Relaxed surfaces of CaSi2O5 (C2/c)

Miller indices refer to the conventional cell with roughly a = 6.3 Å, b = 8.4 Å, c = 6.5 Å, beta = 113.2°. A slab's termination, or an adsorbate's site, needn't be the most stable one. Unless it was free, the lattice is the bulk crystal's, which may come from another functional.

A (100) slab (8 Ca, 40 O and 16 Si atoms), relaxed in r2SCAN+rVV10:
64
Lattice="6.5392 0 0 0 8.3807 0 0 0 26.0408" pbc="T T F"
O 4.079 0.676 7.62
O 0.809 7.705 7.62
O 6.181 2.479 8.158
O 2.911 5.901 8.158
Ca 1.808 1.32 8.325
Ca 5.077 7.061 8.325
O 1.699 3.714 8.422
O 4.969 4.667 8.422
Si 4.866 1.604 8.643
Si 1.597 6.777 8.643
Si 0.021 4.028 8.838
Si 3.291 4.353 8.838
O 3.745 2.684 9.22
O 0.475 5.697 9.22
O 5.439 0.598 9.809
O 2.17 7.783 9.809
O 6.352 3.615 10.468
O 3.082 4.765 10.468
O 1.568 1.656 10.901
O 4.837 6.725 10.901
Si 5.263 0.01 11.46
Si 1.993 8.371 11.46
O 3.625 0.503 11.567
Si 0.416 2.573 11.589
Ca 3.616 2.758 11.616
Ca 0.347 5.623 11.616
Si 3.686 5.808 11.589
O 0.356 7.877 11.567
O 5.712 1.667 12.118
O 2.442 6.714 12.118
O 1.04 3.561 12.713
O 4.309 4.819 12.713
O 1.77 0.629 13.328
O 5.04 7.752 13.328
O 3.638 2.524 13.923
O 0.368 5.857 13.923
Ca 5.733 1.433 14.424
Ca 2.464 6.948 14.424
Si 2.394 1.618 14.451
O 5.724 3.687 14.473
O 2.455 4.694 14.473
Si 5.664 6.763 14.451
Si 0.817 4.201 14.581
Si 4.086 4.18 14.581
O 1.243 2.534 15.14
O 4.512 5.847 15.14
O 2.998 0.575 15.573
O 6.267 7.806 15.573
O 3.91 3.592 16.232
O 0.641 4.788 16.232
O 5.604 1.506 16.821
O 2.335 6.874 16.821
Si 2.789 0.163 17.203
Si 6.059 8.218 17.203
Si 4.483 2.587 17.398
Si 1.214 5.794 17.398
O 1.111 0.476 17.618
O 4.381 7.905 17.618
Ca 1.003 2.87 17.716
Ca 4.272 5.51 17.716
O 3.169 1.711 17.883
O 6.438 6.67 17.883
O 5.271 3.515 18.421
O 2.001 4.866 18.421

A (100) slab (12 Ca, 60 O and 24 Si atoms), relaxed in r2SCAN+rVV10 with the first 32 atoms held:
96
Lattice="6.5392 0 0 0 8.3807 0 0 0 31.8579" pbc="T T F"
O 1.831 0.563 13.327
O 5.1 7.818 13.327
O 3.615 2.513 13.91
O 0.345 5.867 13.91
Ca 5.688 1.431 14.475
Si 2.418 1.558 14.475
O 5.688 3.689 14.475
Si 0.784 4.19 14.475
Si 4.053 4.19 14.475
O 2.418 4.691 14.475
Si 5.688 6.823 14.475
Ca 2.418 6.95 14.475
O 1.222 2.513 15.039
O 4.492 5.867 15.039
O 3.006 0.563 15.622
O 6.276 7.818 15.622
O 3.857 3.628 16.236
O 0.588 4.753 16.236
O 5.641 1.677 16.819
O 2.372 6.704 16.819
Si 2.81 0 17.383
Si 6.08 0 17.383
O 1.175 0.501 17.383
Si 4.445 2.633 17.383
Ca 1.175 2.759 17.383
Ca 4.445 5.622 17.383
Si 1.175 5.748 17.383
O 4.445 7.88 17.383
O 3.249 1.677 17.947
O 6.519 6.704 17.947
O 5.033 3.628 18.531
O 1.763 4.753 18.531
O 4.104 0.664 7.634
O 0.834 7.716 7.634
O 6.201 2.474 8.163
O 2.932 5.906 8.163
Ca 1.83 1.319 8.343
Ca 5.1 7.062 8.343
O 1.717 3.715 8.416
O 4.987 4.665 8.416
Si 4.891 1.596 8.655
Si 1.621 6.785 8.655
Si 0.039 4.027 8.831
Si 3.308 4.354 8.831
O 3.763 2.683 9.213
O 0.493 5.697 9.213
O 5.46 0.602 9.833
O 2.19 7.779 9.833
O 6.365 3.619 10.463
O 3.096 4.761 10.463
O 1.595 1.676 10.942
O 4.865 6.705 10.942
Si 5.29 0.009 11.506
Si 2.02 8.372 11.506
O 3.652 0.496 11.569
Si 0.421 2.585 11.593
Ca 3.65 2.733 11.59
Ca 0.381 5.648 11.59
Si 3.69 5.796 11.593
O 0.382 7.885 11.569
O 5.733 1.68 12.141
O 2.464 6.701 12.141
O 1 3.616 12.709
O 4.269 4.765 12.709
O 5.864 0.574 19.149
O 2.594 7.807 19.149
O 1.13 2.511 19.717
O 4.4 5.87 19.717
Ca 3.213 1.458 20.268
Si 6.443 1.605 20.264
O 3.212 3.695 20.289
O 6.481 4.686 20.289
Si 3.173 6.775 20.264
Ca 6.483 6.923 20.268
Si 1.574 4.182 20.352
Si 4.843 4.199 20.352
O 5.268 2.515 20.916
O 1.999 5.866 20.916
O 0.498 0.571 21.395
O 3.768 7.81 21.395
O 1.404 3.589 22.025
O 4.673 4.792 22.025
O 3.101 1.507 22.645
O 6.37 6.874 22.645
Si 0.285 0.163 23.027
Si 3.555 8.217 23.027
Si 1.973 2.595 23.203
Si 5.242 5.786 23.203
O 5.146 0.475 23.442
O 1.877 7.906 23.442
Ca 5.033 2.872 23.515
Ca 1.764 5.509 23.515
O 0.662 1.716 23.695
O 3.932 6.665 23.695
O 2.76 3.526 24.224
O 6.029 4.855 24.224
